Relaxed structures: Fd-3m LaRu2(111) on Fm-3m Cu(111)

3 cells of LaRu2(111) on 13 of Cu(111), with [11-2] along [3-41]; the film is strained by −3.0% and −3.0% in the plane and +5.3% along its normal. The learned potential PET-MAD placed the film on the substrate, for up to three pairs of terminations. DFT then relaxed up to 6 Å on each side of the interface, with the rest of the substrate held and the rest of the film rigid, and the same atoms of each slab alone.

The interface (78 Cu, 18 La and 36 Ru atoms), relaxed in r2SCAN+rVV10:
132
Lattice="-2.5239 8.7432 0 -6.3098 -6.5574 0 0 0 38.4" pbc="T T F"
Cu -6.309 -3.648 6.541
Cu -3.785 -3.648 6.541
Cu -7.571 -1.462 6.541
Cu -5.047 -1.462 6.541
Cu -2.523 -1.462 6.541
Cu -6.309 0.724 6.541
Cu -3.785 0.724 6.541
Cu -1.261 0.724 6.541
Cu -7.571 2.909 6.541
Cu -5.047 2.909 6.541
Cu -2.523 2.909 6.541
Cu -3.785 5.095 6.541
Cu -2.523 7.281 6.541
Cu -6.31 -5.106 8.568
Cu -5.048 -2.92 8.568
Cu -6.31 -0.734 8.568
Cu -3.786 -0.734 8.568
Cu -1.262 -0.734 8.568
Cu -7.572 1.452 8.568
Cu -5.048 1.452 8.568
Cu -2.524 1.452 8.568
Cu -6.31 3.638 8.568
Cu -3.786 3.638 8.568
Cu -1.262 3.638 8.568
Cu -5.048 5.823 8.568
Cu -2.524 5.823 8.568
Cu -5.043 -4.369 10.601
Cu -6.305 -2.184 10.601
Cu -3.781 -2.184 10.601
Cu -7.567 0.002 10.601
Cu -5.043 0.002 10.601
Cu -2.519 0.002 10.601
Cu -8.829 2.188 10.601
Cu -6.305 2.188 10.601
Cu -3.781 2.188 10.601
Cu -1.257 2.188 10.601
Cu -5.043 4.374 10.601
Cu -2.519 4.374 10.601
Cu -3.781 6.559 10.601
Cu -6.311 -3.63 12.641
Cu -7.582 -1.445 12.649
Cu -3.789 0.738 12.65
Cu -1.267 0.737 12.641
Cu -2.533 2.931 12.641
Cu -2.516 7.299 12.649
Cu -3.782 -3.631 12.665
Cu -2.535 -1.455 12.665
Cu -5.058 -1.435 12.652
Cu -6.315 0.74 12.658
Cu -7.575 2.929 12.653
Cu -5.062 2.918 12.652
Cu -3.796 5.123 12.662
Cu -6.333 -5.071 14.681
Cu -5.058 -2.852 14.661
Cu -6.351 -0.691 14.714
Cu -3.805 -0.712 14.707
Cu -1.243 -0.723 14.659
Cu -7.563 1.504 14.718
Cu -5.053 1.458 14.703
Cu -2.526 1.499 14.67
Cu -6.316 3.671 14.712
Cu -3.836 3.659 14.659
Cu -1.265 3.659 14.673
Cu -2.542 5.874 14.7
Cu -5.063 5.85 14.789
Cu -5.059 -4.256 16.627
Cu -2.446 0.014 16.601
Cu -2.575 4.363 16.586
Cu -6.281 -6.471 16.75
Cu -6.365 -2.138 16.749
Cu -3.744 2.163 16.74
Cu -5.079 -0.009 16.785
Cu -7.597 0.093 16.814
Cu -6.237 2.207 16.783
Cu -1.253 2.226 16.828
Cu -3.804 -2.161 16.861
Cu -5.023 4.38 16.887
Cu -3.783 6.604 16.866
Ru -5.375 -2.186 19.101
Ru -4.333 2.899 19.091
Ru -2.887 7.828 19.083
La -3.285 0.012 19.259
La -7.251 3.598 19.266
La -2.088 4.935 19.252
Ru -6.563 -3.391 21.029
Ru -3.88 -2.636 21.035
Ru -5.888 -0.697 20.982
Ru -0.879 0.722 21.035
Ru -7.677 0.979 20.998
Ru -5.324 1.714 20.998
Ru -4.671 4.388 21.023
Ru -4.04 6.79 21.012
Ru -2.646 2.474 21.061
La -3.359 -0.058 22.768
La -7.178 3.57 22.768
La -2.099 5.037 22.765
Ru -6.31 0.664 23.46
Ru -1.262 2.139 23.468
Ru -5.057 5.751 23.476
La -5.471 -2.248 23.955
La -4.218 2.847 23.964
La -2.952 7.944 23.962
Ru -6.09 -4.807 25.747
Ru -4.828 0.293 25.747
Ru -3.566 5.394 25.747
Ru -2.936 -1.527 25.772
Ru -7.337 -0.435 25.761
Ru -2.289 1.022 25.761
Ru -6.721 2.116 25.772
Ru -1.673 3.573 25.772
Ru -6.075 4.665 25.761
La -5.447 -2.269 27.491
La -4.185 2.831 27.491
La -2.923 7.931 27.491
Ru -3.346 -0.084 28.133
Ru -7.132 3.559 28.133
Ru -2.084 5.016 28.133
La -6.288 0.645 28.626
La -1.24 2.103 28.626
La -5.026 5.746 28.626
Ru -5.027 -3.71 30.406
Ru -6.909 -1.909 30.405
Ru -4.396 -1.187 30.404
Ru -1.861 -0.452 30.405
Ru -3.765 1.39 30.406
Ru -8.181 2.456 30.404
Ru -5.647 3.191 30.405
Ru -3.134 3.913 30.404
Ru -2.503 6.49 30.406
La -6.272 0.639 31.979
La -1.224 2.097 31.979
La -5.011 5.74 31.979

The strained slab of Fd-3m LaRu2(111) alone (18 La and 36 Ru atoms), relaxed in r2SCAN+rVV10:
54
Lattice="-2.5239 8.7432 0 -6.3098 -6.5574 0 0 0 25.92" pbc="T T F"
Ru -5.491 -2.276 6.614
La -3.394 -0.083 6.62
Ru -4.225 2.844 6.612
La -7.178 3.573 6.618
La -2.147 5.004 6.623
Ru -2.969 7.931 6.615
Ru -6.617 -3.426 8.442
Ru -3.925 -2.647 8.45
Ru -5.949 -0.72 8.434
Ru -0.897 0.738 8.436
Ru -7.709 0.99 8.442
Ru -5.355 1.68 8.438
Ru -2.665 2.44 8.449
Ru -4.685 4.384 8.44
Ru -4.095 6.778 8.444
La -3.392 -0.085 10.206
La -7.175 3.561 10.21
La -2.121 5.018 10.21
Ru -6.334 0.644 10.872
Ru -1.279 2.102 10.875
Ru -5.059 5.73 10.878
La -5.485 -2.268 11.415
La -4.225 2.826 11.414
La -2.968 7.932 11.414
Ru -6.11 -4.813 13.177
Ru -2.956 -1.533 13.202
Ru -7.358 -0.441 13.191
Ru -4.848 0.287 13.177
Ru -2.31 1.016 13.191
Ru -6.742 2.11 13.202
Ru -1.694 3.567 13.202
Ru -6.096 4.659 13.191
Ru -3.586 5.387 13.177
La -5.467 -2.276 14.921
La -4.205 2.825 14.921
La -2.943 7.925 14.921
Ru -3.366 -0.09 15.564
Ru -7.152 3.553 15.564
Ru -2.104 5.01 15.564
La -6.308 0.639 16.056
La -1.26 2.096 16.056
La -5.046 5.739 16.056
Ru -5.048 -3.716 17.836
Ru -6.929 -1.915 17.836
Ru -4.416 -1.193 17.834
Ru -1.881 -0.458 17.836
Ru -3.786 1.384 17.836
Ru -8.202 2.45 17.834
Ru -5.667 3.185 17.836
Ru -3.154 3.907 17.834
Ru -2.524 6.484 17.836
La -6.293 0.633 19.41
La -1.245 2.09 19.41
La -5.031 5.733 19.41

The interface (78 Cu, 18 La and 36 Ru atoms), relaxed in r2SCAN+rVV10:
132
Lattice="-2.5239 8.7432 0 -6.3098 -6.5574 0 0 0 40.32" pbc="T T F"
Cu -6.309 -3.648 7.325
Cu -3.785 -3.648 7.325
Cu -7.571 -1.462 7.325
Cu -5.047 -1.462 7.325
Cu -2.523 -1.462 7.325
Cu -6.309 0.724 7.325
Cu -3.785 0.724 7.325
Cu -1.261 0.724 7.325
Cu -7.571 2.909 7.325
Cu -5.047 2.909 7.325
Cu -2.523 2.909 7.325
Cu -3.785 5.095 7.325
Cu -2.523 7.281 7.325
Cu -6.31 -5.106 9.353
Cu -5.048 -2.92 9.353
Cu -6.31 -0.734 9.353
Cu -3.786 -0.734 9.353
Cu -1.262 -0.734 9.353
Cu -7.572 1.452 9.353
Cu -5.048 1.452 9.353
Cu -2.524 1.452 9.353
Cu -6.31 3.638 9.353
Cu -3.786 3.638 9.353
Cu -1.262 3.638 9.353
Cu -5.048 5.823 9.353
Cu -2.524 5.823 9.353
Cu -5.043 -4.369 11.386
Cu -6.305 -2.184 11.386
Cu -3.781 -2.184 11.386
Cu -7.567 0.002 11.386
Cu -5.043 0.002 11.386
Cu -2.519 0.002 11.386
Cu -8.829 2.188 11.386
Cu -6.305 2.188 11.386
Cu -3.781 2.188 11.386
Cu -1.257 2.188 11.386
Cu -5.043 4.374 11.386
Cu -2.519 4.374 11.386
Cu -3.781 6.559 11.386
Cu -6.322 -3.618 13.442
Cu -3.795 -3.625 13.442
Cu -7.579 -1.438 13.447
Cu -5.05 -1.436 13.436
Cu -2.532 -1.434 13.449
Cu -6.323 0.747 13.438
Cu -1.269 0.744 13.438
Cu -3.795 0.753 13.439
Cu -7.576 2.94 13.44
Cu -5.056 2.934 13.445
Cu -2.528 2.937 13.442
Cu -3.794 5.124 13.431
Cu -2.532 7.31 13.441
Cu -6.334 -5.054 15.474
Cu -5.075 -2.869 15.477
Cu -6.307 -0.695 15.478
Cu -3.805 -0.659 15.491
Cu -1.282 -0.688 15.505
Cu -7.591 1.522 15.479
Cu -5.089 1.49 15.488
Cu -2.528 1.497 15.474
Cu -6.315 3.684 15.504
Cu -3.803 3.707 15.472
Cu -1.284 3.694 15.515
Cu -5.062 5.867 15.481
Cu -2.551 5.871 15.48
Cu -7.556 0.048 17.431
Cu -3.795 2.252 17.421
Cu -6.309 -6.489 17.549
Cu -5.053 -4.324 17.499
Cu -3.772 -2.112 17.463
Cu -6.304 -2.121 17.589
Cu -5.043 0.061 17.631
Cu -2.519 0.057 17.578
Cu -6.305 2.241 17.611
Cu -1.249 2.245 17.559
Cu -5.041 4.427 17.591
Cu -2.523 4.434 17.593
Cu -3.789 6.611 17.573
La -4.339 -3.074 20.174
La -8.136 0.561 20.173
La -3.119 2.051 20.172
Ru -6.799 -3.919 21.947
Ru -6.119 -1.19 21.936
Ru -1.073 0.29 21.938
Ru -5.535 1.167 21.945
Ru -4.862 3.924 21.943
Ru -4.27 6.279 21.945
Ru -3.45 -0.573 22.021
Ru -7.247 3.056 22.024
Ru -2.204 4.526 22.015
La -4.379 -3.067 23.682
La -8.169 0.57 23.682
La -3.122 2.041 23.683
Ru -7.374 -2.34 24.276
Ru -2.332 -0.873 24.277
Ru -6.122 2.76 24.277
La -6.503 -5.257 24.931
La -5.239 -0.158 24.93
La -3.978 4.944 24.934
Ru -5.835 -2.71 26.607
Ru -3.297 -1.981 26.621
Ru -7.729 -0.887 26.632
Ru -2.681 0.57 26.632
Ru -7.083 1.662 26.621
Ru -4.573 2.39 26.607
Ru -2.035 3.119 26.621
Ru -6.467 4.213 26.632
Ru -3.312 7.491 26.607
La -6.454 -5.271 28.411
La -5.192 -0.171 28.411
La -3.93 4.929 28.411
Ru -4.352 -3.08 28.859
Ru -8.138 0.563 28.859
Ru -3.09 2.02 28.859
La -7.298 -2.358 29.574
La -2.25 -0.901 29.574
La -6.036 2.742 29.574
Ru -5.346 -4.107 31.276
Ru -4.764 -1.689 31.275
Ru -6.743 0.204 31.261
Ru -4.084 0.993 31.276
Ru -1.695 1.661 31.261
Ru -8.55 1.954 31.275
Ru -3.502 3.411 31.275
Ru -5.481 5.304 31.261
Ru -2.822 6.094 31.276
Ru -6.449 -5.241 33.145
Ru -5.187 -0.141 33.145
Ru -3.925 4.959 33.145
La -7.301 -2.361 33.18
La -2.253 -0.904 33.18
La -6.039 2.739 33.18

The strained slab of Fd-3m LaRu2(111) alone (18 La and 36 Ru atoms), relaxed in r2SCAN+rVV10:
54
Lattice="-2.5239 8.7432 0 -6.3098 -6.5574 0 0 0 25.92" pbc="T T F"
La -4.438 -2.802 6.488
La -8.22 0.837 6.488
La -3.162 2.299 6.487
Ru -6.825 -3.83 8.088
Ru -6.289 -1.177 8.127
Ru -3.681 -0.444 8.098
Ru -1.238 0.278 8.126
Ru -5.559 1.271 8.087
Ru -7.468 3.196 8.095
Ru -5.027 3.921 8.126
Ru -2.422 4.654 8.098
Ru -4.306 6.369 8.088
La -4.316 -3.029 9.9
La -8.099 0.614 9.9
La -3.05 2.071 9.901
Ru -7.247 -2.304 10.416
Ru -2.199 -0.848 10.415
Ru -5.982 2.796 10.415
La -6.415 -5.219 11.103
La -5.154 -0.119 11.102
La -3.892 4.982 11.102
Ru -5.794 -2.675 12.777
Ru -3.256 -1.946 12.791
Ru -7.688 -0.852 12.802
Ru -2.64 0.605 12.802
Ru -7.042 1.697 12.791
Ru -4.532 2.425 12.777
Ru -1.994 3.154 12.791
Ru -6.426 4.248 12.802
Ru -3.27 7.526 12.777
La -6.412 -5.236 14.582
La -5.15 -0.136 14.582
La -3.889 4.964 14.582
Ru -4.311 -3.045 15.03
Ru -8.097 0.598 15.03
Ru -3.049 2.055 15.03
La -7.257 -2.323 15.744
La -2.209 -0.866 15.744
La -5.995 2.777 15.744
Ru -5.305 -4.072 17.446
Ru -4.723 -1.654 17.445
Ru -6.702 0.239 17.431
Ru -4.043 1.028 17.446
Ru -1.654 1.696 17.431
Ru -8.509 1.989 17.445
Ru -3.461 3.446 17.445
Ru -5.44 5.339 17.431
Ru -2.781 6.129 17.446
Ru -6.407 -5.206 19.315
Ru -5.146 -0.106 19.315
Ru -3.884 4.994 19.315
La -7.259 -2.326 19.351
La -2.212 -0.869 19.351
La -5.998 2.774 19.351
